Relaxed point defects in BaTi6O13 (P-1)

Each is one defect in a periodic cell, named by the atoms that it adds and removes. Nearby atoms may have rearranged, and its site needn't be the most stable one. Unless it was free, the lattice is the bulk crystal's, which may come from another functional.

Co in place of one Ti atom (Ba6CoO78Ti35, charge -1), loosely relaxed in r2SCAN:
120
Lattice="-4.865 1.95 9.3231 -6.4696 4.5914 -9.3515 -11.1079 -6.6415 -0.0006" pbc="T T T"
Ba -15.8 -1.575 -8.139
O -13.592 0.266 -7.985
Ti -8.504 2.618 -7.037
Co -13.133 1.76 -6.87
O -7.744 4.301 -5.997
O -12.019 0.547 -5.907
O -14.723 1.451 -5.859
O -7.253 1.472 -5.859
O -5.093 3.441 -5.838
O -14.099 -1.327 -5.734
O -9.913 2.396 -5.709
O -16.817 -0.418 -5.622
O -9.347 -0.401 -5.608
Ti -14.51 -2.872 -4.651
Ti -17.509 -2.096 -4.707
Ti -14.994 0.017 -4.691
Ti -7.554 0.02 -4.651
Ti -10.607 0.783 -4.736
Ti -10.958 3.705 -4.748
O -15.712 -1.699 -3.757
O -4.031 2.147 -3.658
O -18.421 -0.783 -3.637
O -10.942 -0.76 -3.617
O -11.496 2.114 -3.646
O -16.326 1.085 -3.535
O -8.84 1.116 -3.538
O -6.69 3.084 -3.517
O -9.438 4.007 -3.462
O -13.048 -2.61 -3.437
O -13.668 0.228 -3.372
O -6.195 0.26 -3.375
Ti -8.371 2.683 -2.652
Ti -11.961 -3.954 -2.604
Ti -12.92 1.893 -2.337
Ti -5.45 1.936 -2.327
Ti -20.197 -1.105 -2.231
Ti -12.699 -1.063 -2.196
Ti -5.193 -1.017 -2.205
O -19.545 0.479 -1.402
O -12.064 0.512 -1.378
O -4.58 0.558 -1.38
O -10.758 -4.792 -1.301
O -11.476 -2.27 -1.317
O -14.623 1.772 -1.313
O -7.142 1.821 -1.325
O -7.864 4.341 -1.344
O -15.991 -3.333 -1.215
O -8.494 -3.304 -1.184
Ba -16.741 -0.538 -1.225
Ba -9.263 -0.479 -1.233
O -12.367 3.267 -1.213
O -13.228 -4.141 -1.103
O -17.083 2.448 -1.089
O -9.608 2.461 -1.121
O -10.445 5.201 -1.064
O -14.065 -1.41 -1.045
O -6.575 -1.349 -1.041
Ti -14.503 -3.12 -0.193
Ti -7.011 -3.016 -0.165
Ti -10.871 3.494 -0.209
Ti -7.932 2.991 0.146
Ti -11.559 -3.589 0.184
Ti -15.446 2.994 0.193
O -12.006 -5.296 1.029
O -15.871 1.287 1.032
O -8.38 1.301 1.012
O -12.846 -2.569 1.08
O -5.351 -2.533 1.139
O -9.215 4.029 1.056
O -10.075 -3.364 1.194
Ba -5.739 0.346 1.226
Ba -13.206 0.399 1.193
O -13.917 3.197 1.174
O -6.458 3.267 1.161
O -14.594 -4.44 1.299
O -15.307 -1.91 1.288
O -7.799 -1.855 1.309
O -10.967 2.161 1.284
O -11.667 4.693 1.276
O -17.868 -0.612 1.364
O -10.359 -0.631 1.355
O -2.888 -0.591 1.36
Ti -9.756 0.944 2.156
Ti -17.217 0.958 2.218
Ti -2.267 0.989 2.177
Ti -17.034 -2.014 2.304
Ti -9.458 -2.011 2.328
Ti -14.117 -2.763 2.586
Ti -10.459 3.84 2.572
O -16.244 -0.348 3.347
O -13.019 -4.104 3.42
O -8.782 -0.329 3.36
O -9.39 2.496 3.406
O -15.765 -3.183 3.477
O -13.589 -1.225 3.508
O -6.129 -1.226 3.526
O -18.415 -2.252 3.623
O -10.923 -2.22 3.643
O -11.502 0.65 3.587
O -4.022 0.679 3.582
O -6.738 1.576 3.714
Ti -11.56 -3.838 4.634
Ti -7.388 -0.152 4.582
Ti -14.887 -0.108 4.64
Ti -11.869 -0.883 4.663
Ti -4.921 1.987 4.668
Ti -7.946 2.723 4.652
O -13.092 0.291 5.584
O -5.618 0.318 5.573
O -12.512 -2.505 5.68
O -8.331 1.224 5.719
O -17.342 -3.545 5.796
O -15.172 -1.576 5.833
O -7.706 -1.545 5.858
O -10.435 -0.622 5.902
O -14.694 -4.395 5.95
Ti -9.35 -1.971 6.753
Ti -13.91 -2.72 7.015
O -8.868 -0.279 8.038
Ba -6.634 1.473 8.097

Co in place of one Ti atom (Ba6CoO78Ti35, charge +3), loosely relaxed in r2SCAN:
120
Lattice="-4.865 1.95 9.3231 -6.4696 4.5914 -9.3515 -11.1079 -6.6415 -0.0006" pbc="T T T"
Ba -15.745 -1.563 -8.202
O -13.572 0.191 -8.039
Ti -8.534 2.634 -7.038
Ti -13.085 1.854 -6.732
O -7.733 4.28 -6.013
O -12.013 0.516 -5.912
O -14.755 1.428 -5.86
O -7.255 1.491 -5.874
O -5.104 3.454 -5.832
O -14.117 -1.318 -5.743
O -9.919 2.417 -5.723
O -16.876 -0.437 -5.575
O -9.347 -0.385 -5.595
Ti -17.498 -2.155 -4.753
Ti -14.455 -2.83 -4.673
Ti -7.551 0.05 -4.654
Ti -10.575 0.777 -4.694
Ti -10.875 3.747 -4.671
Ti -15.013 -0.013 -4.61
O -15.715 -1.685 -3.763
O -11.475 2.144 -3.658
O -4.047 2.171 -3.658
O -18.493 -0.796 -3.598
O -10.953 -0.743 -3.619
O -16.333 1.103 -3.539
O -8.856 1.139 -3.536
O -9.399 4.085 -3.498
O -13.044 -2.59 -3.44
O -13.669 0.245 -3.37
O -6.232 0.312 -3.358
O -6.744 3.163 -3.444
Co -20.002 -0.889 -2.651
Ti -11.98 -3.955 -2.616
Ti -8.442 2.678 -2.633
Ti -12.891 1.946 -2.313
Ti -5.439 1.978 -2.318
Ti -12.68 -1.038 -2.19
Ti -5.248 -1.005 -2.191
O -19.468 0.537 -1.602
O -12.055 0.552 -1.378
O -4.599 0.586 -1.386
O -10.76 -4.832 -1.338
O -11.473 -2.282 -1.321
O -14.593 1.824 -1.316
O -7.159 1.959 -1.294
O -12.272 3.361 -1.272
O -8.217 4.585 -1.289
O -15.994 -3.289 -1.22
O -8.506 -3.292 -1.152
Ba -16.732 -0.472 -1.211
Ba -9.271 -0.54 -1.202
O -13.221 -4.136 -1.1
O -17.07 2.443 -1.118
O -9.578 2.396 -1.085
O -9.573 5.056 -1.087
O -14.041 -1.395 -1.038
O -6.589 -1.356 -1.024
Ti -14.509 -3.093 -0.199
Ti -6.981 -3.07 -0.164
Ti -10.9 3.288 -0.071
Ti -11.592 -3.596 0.167
Ti -15.406 2.986 0.161
Ti -7.998 2.697 0.304
O -11.999 -5.308 1.015
O -15.862 1.287 1.007
O -12.837 -2.574 1.095
O -5.361 -2.53 1.1
O -8.388 1.155 1.122
O -13.901 3.219 1.145
O -9.251 3.916 1.063
O -10.075 -3.423 1.183
Ba -13.25 0.355 1.188
Ba -5.635 0.355 1.203
O -6.483 3.203 1.181
O -11.61 4.678 1.197
O -14.577 -4.434 1.299
O -15.314 -1.921 1.283
O -7.828 -1.884 1.314
O -17.871 -0.65 1.338
O -11.039 2.062 1.281
O -10.408 -0.674 1.396
O -2.889 -0.577 1.362
Ti -17.222 0.923 2.159
Ti -2.246 1.013 2.169
Ti -17.042 -2.055 2.259
Ti -9.486 -2.085 2.277
Ti -9.855 0.808 2.341
Ti -14.115 -2.761 2.59
Ti -10.464 3.86 2.595
O -16.263 -0.365 3.338
O -8.808 -0.363 3.407
O -9.41 2.499 3.405
O -13.038 -4.112 3.451
O -15.772 -3.179 3.469
O -13.607 -1.206 3.508
O -6.123 -1.182 3.528
O -18.441 -2.257 3.618
O -10.957 -2.224 3.628
O -11.481 0.666 3.596
O -4.039 0.699 3.586
O -6.747 1.59 3.697
Ti -5.071 1.969 4.548
Ti -11.522 -3.734 4.569
Ti -14.935 -0.116 4.598
Ti -11.939 -0.864 4.728
Ti -7.417 -0.09 4.669
Ti -7.997 2.798 4.654
O -12.528 -2.475 5.641
O -13.091 0.316 5.593
O -5.626 0.332 5.589
O -8.337 1.243 5.707
O -17.348 -3.547 5.779
O -15.187 -1.578 5.812
O -7.686 -1.534 5.845
O -10.443 -0.602 5.894
O -14.675 -4.434 5.958
Ti -9.35 -1.93 6.731
Ti -13.93 -2.632 7.023
O -8.88 -0.256 8.011
Ba -6.678 1.488 8.112

Co in place of one Ti atom (Ba6CoO78Ti35, charge -3, atomic moments summing to 2 μB), loosely relaxed in r2SCAN:
120
Lattice="-4.865 1.95 9.3231 -6.4696 4.5914 -9.3515 -11.1079 -6.6415 -0.0006" pbc="T T T"
Ba -15.813 -1.604 -8.147
O -13.667 0.113 -8.132
Ti -12.419 -0.927 -7.137
Ti -8.512 2.599 -7.037
Co -13.174 1.743 -6.852
O -7.755 4.301 -5.991
O -11.957 0.465 -5.874
O -7.262 1.469 -5.854
O -5.104 3.433 -5.827
O -14.111 -1.34 -5.74
O -9.909 2.403 -5.697
O -16.839 -0.442 -5.621
O -9.332 -0.409 -5.599
Ti -17.53 -2.089 -4.691
Ti -15.009 0.015 -4.686
Ti -10.602 0.781 -4.726
Ti -10.968 3.714 -4.741
Ti -14.518 -2.871 -4.643
Ti -7.556 0.008 -4.622
O -15.725 -1.706 -3.747
O -18.432 -0.782 -3.631
O -10.925 -0.772 -3.593
O -11.491 2.127 -3.646
O -4.026 2.152 -3.648
O -16.342 1.071 -3.522
O -8.819 1.112 -3.512
O -6.693 3.083 -3.502
O -13.048 -2.608 -3.432
O -13.647 0.227 -3.376
O -6.177 0.279 -3.381
O -9.423 4.01 -3.443
Ti -11.944 -3.944 -2.599
Ti -8.373 2.686 -2.63
Ti -12.924 1.893 -2.34
Ti -5.446 1.927 -2.318
Ti -20.185 -1.098 -2.225
Ti -12.681 -1.052 -2.202
Ti -5.182 -1.029 -2.207
O -19.534 0.479 -1.398
O -12.053 0.516 -1.373
O -4.57 0.564 -1.37
O -10.76 -4.797 -1.295
O -11.472 -2.275 -1.313
O -14.599 1.76 -1.336
O -7.13 1.821 -1.298
O -7.86 4.343 -1.327
O -15.987 -3.324 -1.214
O -8.473 -3.301 -1.204
Ba -16.753 -0.516 -1.207
Ba -9.23 -0.516 -1.204
O -12.359 3.271 -1.213
O -13.229 -4.139 -1.101
O -6.553 -1.355 -1.09
O -17.049 2.445 -1.123
O -9.609 2.462 -1.109
O -10.44 5.21 -1.054
O -14.054 -1.404 -1.05
Ti -14.5 -3.112 -0.195
Ti -10.869 3.496 -0.199
Ti -6.996 -3.033 -0.08
Ti -11.558 -3.597 0.192
Ti -15.454 2.974 0.17
Ti -7.925 2.981 0.176
O -12.016 -5.307 1.032
O -5.323 -2.518 1.032
O -15.88 1.279 1.024
O -8.394 1.306 1.023
O -12.846 -2.572 1.079
O -7.904 -1.753 1.141
O -9.219 4.032 1.069
O -10.079 -3.375 1.187
Ba -5.749 0.325 1.217
Ba -13.214 0.4 1.194
O -13.914 3.191 1.179
O -6.454 3.254 1.181
O -14.598 -4.443 1.296
O -15.301 -1.911 1.282
O -10.98 2.175 1.289
O -11.672 4.701 1.279
O -17.87 -0.647 1.36
O -10.42 -0.602 1.371
O -2.897 -0.594 1.362
Ti -9.789 0.922 2.167
Ti -2.279 0.981 2.185
Ti -17.034 -1.981 2.313
Ti -9.367 -2.015 2.288
Ti -14.12 -2.764 2.589
Ti -10.468 3.834 2.586
O -16.245 -0.371 3.35
O -8.766 -0.326 3.344
O -13.023 -4.108 3.415
O -9.394 2.505 3.416
O -15.747 -3.179 3.488
O -8.397 -3.161 3.53
O -13.59 -1.22 3.497
O -18.419 -2.244 3.628
O -10.961 -2.224 3.632
O -6.096 -1.136 3.561
O -11.491 0.659 3.588
O -4.011 0.694 3.591
O -6.724 1.599 3.716
Ti -11.549 -3.818 4.614
Ti -11.859 -0.893 4.642
Ti -14.903 -0.102 4.62
Ti -7.369 -0.143 4.592
Ti -7.942 2.729 4.647
Ti -4.91 1.997 4.682
O -13.076 0.294 5.582
O -5.605 0.351 5.608
O -12.511 -2.505 5.674
O -8.317 1.244 5.72
O -17.338 -3.53 5.801
O -15.166 -1.576 5.837
O -7.686 -1.551 5.839
O -10.414 -0.622 5.871
O -14.687 -4.394 5.959
Ti -9.36 -1.968 6.746
Ti -13.887 -2.693 7.031
O -8.832 -0.281 7.985
Ba -6.634 1.48 8.096

Co in place of one Ti atom (Ba6CoO78Ti35, charge -2, atomic moments summing to 2.9 μB), loosely relaxed in r2SCAN:
120
Lattice="-4.865 1.95 9.3231 -6.4696 4.5914 -9.3515 -11.1079 -6.6415 -0.0006" pbc="T T T"
Ba -15.806 -1.587 -8.141
O -13.61 0.139 -8.099
Ti -8.515 2.609 -7.028
Co -13.072 1.78 -6.753
O -7.755 4.298 -5.991
O -11.944 0.434 -5.869
O -7.261 1.471 -5.853
O -5.103 3.437 -5.829
O -14.115 -1.334 -5.745
O -9.914 2.402 -5.694
O -16.836 -0.436 -5.627
O -9.326 -0.406 -5.598
Ti -17.525 -2.091 -4.695
Ti -15.01 0.018 -4.7
Ti -10.585 0.775 -4.71
Ti -10.947 3.727 -4.721
Ti -14.517 -2.865 -4.649
Ti -7.549 0.01 -4.634
O -15.721 -1.696 -3.755
O -18.427 -0.779 -3.634
O -10.919 -0.772 -3.591
O -11.493 2.123 -3.646
O -4.03 2.156 -3.649
O -16.332 1.08 -3.54
O -8.823 1.111 -3.514
O -6.692 3.085 -3.503
O -13.05 -2.603 -3.44
O -13.659 0.231 -3.386
O -6.183 0.273 -3.374
O -9.422 4.01 -3.442
Ti -11.951 -3.939 -2.605
Ti -8.367 2.679 -2.628
Ti -12.925 1.896 -2.342
Ti -5.447 1.929 -2.319
Ti -20.184 -1.1 -2.218
Ti -12.695 -1.054 -2.204
Ti -5.195 -1.026 -2.2
O -19.537 0.481 -1.399
O -12.065 0.516 -1.379
O -4.579 0.56 -1.368
O -10.764 -4.795 -1.304
O -11.481 -2.275 -1.318
O -14.613 1.77 -1.334
O -7.135 1.82 -1.303
O -7.858 4.343 -1.325
O -15.993 -3.325 -1.214
O -8.493 -3.307 -1.203
Ba -16.743 -0.521 -1.223
Ba -9.241 -0.511 -1.21
O -12.364 3.269 -1.212
O -13.234 -4.14 -1.105
O -14.061 -1.405 -1.051
O -6.567 -1.367 -1.071
O -17.068 2.448 -1.125
O -9.608 2.463 -1.109
O -10.44 5.207 -1.053
Ti -14.507 -3.115 -0.194
Ti -10.872 3.497 -0.202
Ti -7.026 -3.054 -0.124
Ti -11.572 -3.603 0.181
Ti -15.446 2.985 0.165
Ti -7.929 2.99 0.17
O -12.019 -5.312 1.025
O -5.361 -2.534 1.042
O -15.868 1.273 1.009
O -8.392 1.303 1.023
O -12.85 -2.572 1.076
O -9.218 4.032 1.07
O -10.095 -3.375 1.185
O -7.899 -1.816 1.185
Ba -5.745 0.348 1.216
Ba -13.209 0.401 1.195
O -13.929 3.2 1.178
O -6.455 3.246 1.181
O -14.599 -4.444 1.296
O -15.303 -1.915 1.283
O -10.974 2.171 1.29
O -11.677 4.695 1.28
O -17.864 -0.65 1.357
O -10.409 -0.608 1.367
O -2.905 -0.594 1.369
Ti -9.774 0.941 2.171
Ti -17.248 0.974 2.171
Ti -2.279 0.985 2.182
Ti -17.03 -2.004 2.315
Ti -9.427 -2.002 2.275
Ti -14.116 -2.759 2.585
Ti -10.469 3.842 2.581
O -16.237 -0.375 3.347
O -8.763 -0.328 3.345
O -13.02 -4.105 3.413
O -9.395 2.503 3.414
O -15.751 -3.178 3.484
O -8.349 -3.17 3.475
O -13.584 -1.221 3.5
O -18.42 -2.246 3.626
O -10.946 -2.223 3.632
O -6.088 -1.12 3.569
O -11.488 0.657 3.59
O -4.009 0.698 3.602
O -6.727 1.599 3.721
Ti -11.553 -3.826 4.615
Ti -11.863 -0.89 4.648
Ti -14.896 -0.105 4.623
Ti -7.383 -0.126 4.598
Ti -4.916 2.002 4.683
Ti -7.945 2.738 4.654
O -13.075 0.288 5.583
O -5.6 0.354 5.611
O -12.511 -2.506 5.676
O -8.322 1.243 5.722
O -17.342 -3.529 5.8
O -15.168 -1.578 5.83
O -7.692 -1.547 5.838
O -10.42 -0.618 5.879
O -14.685 -4.389 5.962
Ti -9.36 -1.967 6.738
Ti -13.902 -2.716 7.011
O -8.844 -0.28 8
Ba -6.635 1.485 8.103

Co in place of one Ti atom (Ba6CoO78Ti35, atomic moments summing to 1 μB), loosely relaxed in r2SCAN:
120
Lattice="-4.865 1.95 9.3231 -6.4696 4.5914 -9.3515 -11.1079 -6.6415 -0.0006" pbc="T T T"
Ba -15.813 -1.582 -8.141
O -13.578 0.287 -7.955
Ti -8.499 2.627 -7.037
Co -13.125 1.763 -6.85
O -7.744 4.299 -5.998
O -12.029 0.568 -5.915
O -14.677 1.454 -5.883
O -7.252 1.474 -5.86
O -5.091 3.443 -5.838
O -14.093 -1.328 -5.735
O -9.914 2.396 -5.713
O -16.81 -0.413 -5.623
O -9.35 -0.397 -5.61
Ti -14.5 -2.884 -4.657
Ti -17.507 -2.096 -4.715
Ti -14.997 -0.015 -4.671
Ti -7.546 0.023 -4.66
Ti -10.585 0.791 -4.724
Ti -10.938 3.706 -4.736
O -15.701 -1.691 -3.761
O -4.029 2.149 -3.662
O -18.418 -0.784 -3.64
O -10.947 -0.753 -3.625
O -11.498 2.114 -3.648
O -16.319 1.088 -3.542
O -8.845 1.12 -3.548
O -6.686 3.087 -3.52
O -9.439 4.008 -3.468
O -13.047 -2.61 -3.439
O -13.675 0.228 -3.373
O -6.196 0.258 -3.375
Ti -8.364 2.685 -2.652
Ti -11.963 -3.956 -2.604
Ti -12.919 1.895 -2.335
Ti -5.45 1.94 -2.328
Ti -20.198 -1.102 -2.227
Ti -12.702 -1.068 -2.193
Ti -5.194 -1.011 -2.203
O -19.55 0.48 -1.402
O -12.068 0.514 -1.38
O -4.579 0.559 -1.382
O -10.76 -4.793 -1.304
O -11.478 -2.269 -1.319
Ba -9.272 -0.463 -1.252
O -14.63 1.779 -1.302
O -7.142 1.824 -1.329
O -7.865 4.339 -1.35
O -15.99 -3.332 -1.216
O -8.504 -3.3 -1.183
Ba -16.741 -0.542 -1.224
O -12.371 3.266 -1.214
O -13.225 -4.14 -1.101
O -17.094 2.446 -1.081
O -9.607 2.463 -1.125
O -10.447 5.199 -1.066
O -14.065 -1.41 -1.043
O -6.584 -1.344 -1.034
Ti -14.502 -3.121 -0.193
Ti -7.016 -3.005 -0.193
Ti -10.872 3.492 -0.212
Ti -7.936 2.994 0.142
Ti -11.559 -3.587 0.183
Ti -15.432 2.973 0.186
O -12.005 -5.294 1.028
O -15.872 1.285 1.04
O -8.377 1.304 1.01
O -12.842 -2.569 1.083
O -9.217 4.03 1.055
O -10.065 -3.363 1.193
O -5.373 -2.528 1.165
Ba -13.202 0.394 1.196
Ba -5.728 0.37 1.219
O -13.928 3.202 1.172
O -6.457 3.262 1.157
O -14.591 -4.437 1.301
O -15.305 -1.911 1.291
O -7.771 -1.856 1.338
O -10.347 -0.633 1.346
O -10.963 2.159 1.283
O -11.67 4.69 1.274
O -17.868 -0.611 1.365
O -2.889 -0.588 1.362
Ti -17.202 0.922 2.23
Ti -9.748 0.957 2.157
Ti -2.266 0.993 2.175
Ti -17.028 -2.032 2.3
Ti -9.496 -2.002 2.329
Ti -14.115 -2.761 2.587
Ti -10.456 3.842 2.571
O -13.019 -4.105 3.423
O -16.242 -0.353 3.35
O -8.784 -0.332 3.358
O -9.39 2.496 3.406
O -15.77 -3.185 3.474
O -6.139 -1.256 3.51
O -13.587 -1.226 3.513
O -18.414 -2.257 3.62
O -10.914 -2.221 3.643
O -11.499 0.647 3.587
O -4.029 0.673 3.581
O -6.746 1.568 3.716
Ti -11.566 -3.844 4.639
Ti -14.882 -0.107 4.647
Ti -7.406 -0.147 4.59
Ti -11.875 -0.88 4.668
Ti -4.926 1.985 4.668
Ti -7.946 2.724 4.654
O -13.093 0.292 5.582
O -5.624 0.307 5.562
O -12.51 -2.505 5.681
O -8.339 1.216 5.717
O -17.346 -3.551 5.794
O -15.174 -1.576 5.83
O -14.696 -4.393 5.949
O -7.714 -1.548 5.856
O -10.439 -0.622 5.907
Ti -9.358 -1.97 6.75
Ti -13.916 -2.724 7.01
O -8.882 -0.28 8.054
Ba -6.637 1.472 8.105

Co in place of one Ti atom (Ba6CoO78Ti35, charge +2, atomic moments summing to 1 μB), loosely relaxed in r2SCAN:
120
Lattice="-4.865 1.95 9.3231 -6.4696 4.5914 -9.3515 -11.1079 -6.6415 -0.0006" pbc="T T T"
Ba -15.758 -1.576 -8.188
O -13.575 0.186 -8.045
Ti -8.526 2.634 -7.038
Ti -13.088 1.859 -6.742
O -7.733 4.284 -6.015
O -12.013 0.519 -5.917
O -14.751 1.432 -5.863
O -7.259 1.487 -5.874
O -5.106 3.455 -5.823
O -14.113 -1.32 -5.742
O -9.917 2.418 -5.726
O -16.855 -0.429 -5.601
O -9.346 -0.38 -5.602
Ti -14.466 -2.834 -4.667
Ti -17.509 -2.119 -4.74
Ti -7.549 0.041 -4.658
Ti -10.572 0.777 -4.7
Ti -10.872 3.751 -4.677
Ti -15.015 -0.011 -4.619
O -15.714 -1.677 -3.759
O -11.477 2.143 -3.662
O -4.044 2.17 -3.653
O -18.476 -0.762 -3.635
O -10.951 -0.741 -3.624
O -16.328 1.105 -3.542
O -8.857 1.136 -3.535
O -9.396 4.068 -3.494
O -13.049 -2.585 -3.439
O -13.668 0.253 -3.378
O -6.232 0.31 -3.357
O -6.744 3.169 -3.44
Ti -11.967 -3.946 -2.616
Co -19.997 -0.931 -2.627
Ti -8.439 2.668 -2.623
Ti -12.889 1.949 -2.318
Ti -5.439 1.982 -2.323
Ti -12.69 -1.035 -2.196
Ti -5.249 -1.003 -2.189
O -19.471 0.516 -1.57
O -12.059 0.553 -1.381
O -4.602 0.586 -1.384
O -10.768 -4.808 -1.327
O -11.478 -2.267 -1.321
O -14.59 1.827 -1.316
O -7.155 1.958 -1.288
O -12.267 3.357 -1.267
O -15.997 -3.284 -1.223
O -8.504 -3.321 -1.169
Ba -16.747 -0.476 -1.222
Ba -9.275 -0.55 -1.207
O -8.272 4.558 -1.25
O -13.229 -4.126 -1.104
O -17.068 2.443 -1.121
O -9.582 2.37 -1.076
O -9.638 5.033 -1.06
O -14.052 -1.383 -1.044
O -6.595 -1.359 -1.03
Ti -14.508 -3.087 -0.205
Ti -7.001 -3.075 -0.175
Ti -10.887 3.3 -0.07
Ti -11.588 -3.593 0.161
Ti -15.413 2.99 0.159
Ti -8.004 2.704 0.311
O -12.002 -5.308 1.006
O -15.864 1.286 1.005
O -12.845 -2.567 1.081
O -5.363 -2.529 1.098
O -8.382 1.156 1.131
O -13.906 3.221 1.143
O -9.24 3.895 1.106
O -10.079 -3.415 1.182
Ba -13.245 0.363 1.188
Ba -5.637 0.368 1.21
O -6.478 3.203 1.18
O -11.608 4.679 1.207
O -14.583 -4.434 1.292
O -15.318 -1.916 1.279
O -7.831 -1.89 1.307
O -17.872 -0.65 1.338
O -11.037 2.061 1.279
O -10.406 -0.669 1.394
O -2.888 -0.579 1.356
Ti -17.224 0.923 2.16
Ti -2.247 1.013 2.159
Ti -17.039 -2.058 2.261
Ti -9.502 -2.079 2.291
Ti -9.858 0.818 2.34
Ti -14.117 -2.759 2.582
Ti -10.455 3.861 2.608
O -16.258 -0.361 3.335
O -13.027 -4.103 3.417
O -8.802 -0.358 3.404
O -9.415 2.49 3.429
O -15.772 -3.179 3.465
O -13.606 -1.206 3.501
O -6.122 -1.182 3.522
O -18.439 -2.253 3.619
O -10.946 -2.218 3.631
O -11.481 0.665 3.594
O -4.033 0.697 3.586
O -6.735 1.593 3.72
Ti -11.537 -3.771 4.569
Ti -14.928 -0.119 4.6
Ti -5.005 1.988 4.604
Ti -7.977 2.791 4.647
Ti -11.929 -0.884 4.72
Ti -7.409 -0.077 4.662
O -12.527 -2.474 5.637
O -13.09 0.314 5.581
O -5.619 0.329 5.588
O -8.332 1.244 5.715
O -17.346 -3.538 5.786
O -15.192 -1.569 5.805
O -7.683 -1.527 5.846
O -14.677 -4.415 5.947
O -10.441 -0.601 5.894
Ti -9.346 -1.931 6.727
Ti -13.929 -2.699 7.009
O -8.878 -0.252 8.013
Ba -6.668 1.496 8.108

Co in place of one Ti atom (Ba6CoO78Ti35, charge +1, atomic moments summing to 1.9 μB), loosely relaxed in r2SCAN:
120
Lattice="-4.865 1.95 9.3231 -6.4696 4.5914 -9.3515 -11.1079 -6.6415 -0.0006" pbc="T T T"
Ba -15.818 -1.583 -8.138
O -13.568 0.303 -7.951
Ti -8.496 2.632 -7.043
Co -13.144 1.821 -6.841
O -7.747 4.296 -5.994
O -12.05 0.579 -5.918
O -14.684 1.459 -5.89
O -7.254 1.476 -5.862
O -5.091 3.444 -5.834
O -14.097 -1.324 -5.737
O -9.923 2.397 -5.72
O -16.815 -0.415 -5.616
O -9.357 -0.395 -5.612
Ti -14.495 -2.87 -4.66
Ti -17.505 -2.101 -4.724
Ti -15.003 -0.021 -4.654
Ti -7.543 0.031 -4.663
Ti -10.587 0.787 -4.743
Ti -10.835 3.716 -4.667
O -15.693 -1.688 -3.757
O -11.512 2.129 -3.671
O -4.019 2.147 -3.664
O -18.418 -0.788 -3.631
O -10.956 -0.75 -3.632
O -8.851 1.127 -3.551
O -16.323 1.089 -3.546
O -6.674 3.086 -3.517
O -9.417 4.009 -3.468
O -13.046 -2.611 -3.442
O -13.681 0.231 -3.37
O -6.2 0.261 -3.375
Ti -11.972 -3.964 -2.603
Ti -8.325 2.661 -2.628
Ti -12.917 1.895 -2.336
Ti -5.428 1.937 -2.334
Ti -20.18 -1.088 -2.209
Ti -12.699 -1.071 -2.192
Ti -5.216 -1.018 -2.197
O -19.551 0.484 -1.393
O -12.064 0.518 -1.39
O -4.577 0.548 -1.385
O -10.764 -4.795 -1.304
O -11.479 -2.272 -1.32
Ba -9.285 -0.469 -1.256
O -14.633 1.785 -1.306
O -7.137 1.816 -1.33
O -7.855 4.336 -1.343
O -15.985 -3.341 -1.212
O -8.512 -3.302 -1.18
Ba -16.73 -0.546 -1.223
O -12.369 3.268 -1.22
O -13.224 -4.143 -1.1
O -17.105 2.43 -1.095
O -9.6 2.467 -1.125
O -10.44 5.194 -1.068
O -14.061 -1.413 -1.041
O -6.602 -1.345 -1.032
Ti -14.497 -3.12 -0.191
Ti -7.004 -3.027 -0.213
Ti -10.87 3.493 -0.219
Ti -11.555 -3.588 0.183
Ti -15.42 2.959 0.181
Ti -7.938 3.007 0.152
O -12.002 -5.292 1.031
O -15.873 1.291 1.039
O -8.368 1.305 1.005
O -12.839 -2.571 1.088
O -5.389 -2.521 1.133
O -9.213 4.036 1.061
O -10.059 -3.358 1.192
Ba -13.187 0.391 1.199
Ba -5.713 0.393 1.21
O -13.927 3.204 1.168
O -6.451 3.264 1.161
O -14.589 -4.437 1.303
O -15.303 -1.908 1.294
O -10.352 -0.625 1.348
O -10.954 2.163 1.285
O -11.671 4.691 1.272
O -7.776 -1.876 1.356
O -17.865 -0.605 1.366
O -2.888 -0.587 1.361
Ti -17.202 0.922 2.235
Ti -9.734 0.966 2.152
Ti -2.263 0.997 2.173
Ti -17.007 -2.029 2.288
Ti -9.552 -1.992 2.353
Ti -14.104 -2.764 2.592
Ti -10.461 3.844 2.567
O -8.76 -0.341 3.342
O -13.024 -4.11 3.43
O -16.247 -0.347 3.353
O -9.387 2.497 3.405
O -15.77 -3.187 3.473
O -6.161 -1.364 3.461
O -13.591 -1.225 3.518
O -18.413 -2.262 3.619
O -10.926 -2.221 3.645
O -11.501 0.646 3.597
O -4.039 0.658 3.577
O -6.747 1.559 3.712
Ti -7.929 2.768 4.616
Ti -11.576 -3.854 4.659
Ti -11.899 -0.873 4.68
Ti -14.892 -0.109 4.655
Ti -7.449 -0.085 4.655
Ti -4.922 1.984 4.662
O -5.64 0.275 5.534
O -13.103 0.294 5.589
O -12.516 -2.507 5.687
O -8.346 1.213 5.706
O -17.344 -3.561 5.789
O -15.179 -1.58 5.833
O -7.717 -1.555 5.84
O -14.699 -4.41 5.949
O -10.444 -0.623 5.906
Ti -9.361 -1.967 6.742
Ti -13.927 -2.718 7.011
O -8.895 -0.283 8.045
Ba -6.635 1.476 8.112
